Relaxed point defects in HfMo7 (C2/m)

Each is one defect in a periodic cell, named by the atoms that it adds and removes. Nearby atoms may have rearranged, and its site needn't be the most stable one. Unless it was free, the lattice is the bulk crystal's, which may come from another functional.

Cu in place of one Hf atom (CuHf5Mo42), relaxed in r2SCAN:
48
Lattice="6.4436 -4.4994 5.1984 8.2859 4.4994 0.0025 -1.8423 8.9988 5.1959" pbc="T T T"
Cu 0 0 0
Mo 0.918 2.25 1.288
Mo 3.697 2.22 1.308
Mo 6.496 2.331 1.279
Mo 1.817 0.002 2.566
Mo 4.606 0.029 2.573
Mo 7.365 0 2.6
Mo -0.921 4.499 2.598
Mo 1.832 4.53 2.617
Mo 4.608 4.502 2.587
Mo 7.382 4.498 2.565
Mo 5.517 -2.248 3.908
Mo 5.513 2.221 3.881
Mo 11.03 2.199 3.879
Mo 2.735 2.303 3.881
Mo 8.268 2.29 3.876
Mo 2.744 6.715 3.9
Mo 8.272 6.714 3.879
Mo -0.054 6.829 3.922
Mo 5.518 6.777 3.878
Hf 3.687 -0.011 5.175
Mo 6.439 -0.008 5.197
Hf 9.179 -0.012 5.207
Mo 12.01 -0.004 5.2
Mo 3.685 4.503 5.212
Hf 6.444 4.499 5.198
Mo 9.202 4.496 5.185
Mo 0.877 9.003 5.197
Hf 3.709 9.011 5.19
Mo 6.448 9.007 5.2
Hf 9.2 9.01 5.222
Mo 7.369 2.221 6.519
Mo 12.941 2.17 6.475
Mo 4.616 2.284 6.518
Mo 10.144 2.284 6.497
Mo 4.619 6.709 6.521
Mo 10.152 6.695 6.516
Mo 1.857 6.799 6.518
Mo 7.374 6.778 6.516
Mo 7.37 11.247 6.489
Mo 2.785 4.498 7.829
Mo 5.505 4.501 7.831
Mo 8.279 4.496 7.81
Mo 11.056 4.469 7.78
Mo 8.281 8.97 7.824
Mo 6.391 6.668 9.118
Mo 11.97 6.749 9.109
Mo 9.191 6.779 9.089

Cu in place of one Mo atom (CuHf6Mo41), relaxed in r2SCAN:
48
Lattice="6.4436 -4.4994 5.1984 8.2859 4.4994 0.0025 -1.8423 8.9988 5.1959" pbc="T T T"
Hf 0.017 0.048 0.024
Mo 3.713 2.189 1.32
Cu 0.967 2.324 1.321
Mo 6.482 2.297 1.302
Mo 4.603 0.002 2.595
Mo 7.363 0.001 2.601
Mo -0.89 4.457 2.568
Mo 1.847 4.54 2.622
Mo 4.599 4.497 2.603
Mo 7.371 4.52 2.604
Mo 10.127 4.487 2.611
Mo 2.708 2.288 3.841
Mo 5.512 -2.194 3.905
Mo 5.511 2.221 3.879
Mo 11.022 2.19 3.905
Mo 8.267 2.274 3.897
Mo 2.74 6.716 3.89
Mo 8.266 6.703 3.886
Mo -0.034 6.802 3.894
Mo 5.503 6.789 3.884
Hf 3.676 0.006 5.189
Mo 6.426 0.004 5.188
Hf 9.179 -0.047 5.223
Mo 11.97 -0.006 5.204
Hf 0.918 4.503 5.195
Mo 3.684 4.496 5.201
Hf 6.446 4.502 5.196
Mo 9.203 4.499 5.196
Mo 0.917 9.018 5.208
Hf 3.678 9 5.195
Mo 6.446 8.995 5.196
Mo 7.378 2.203 6.506
Mo 12.892 2.207 6.518
Mo 4.613 2.292 6.495
Mo 10.132 2.28 6.501
Mo 4.613 6.707 6.502
Mo 10.141 6.706 6.51
Mo 1.862 6.785 6.517
Mo 7.378 6.788 6.51
Mo 7.379 11.217 6.506
Mo 5.522 4.502 7.804
Mo 8.288 4.492 7.79
Mo 11.049 4.497 7.795
Mo 8.282 8.995 7.805
Mo 11.05 9 7.809
Mo 6.433 6.695 9.053
Mo 11.964 6.698 9.078
Mo 9.19 6.79 9.087
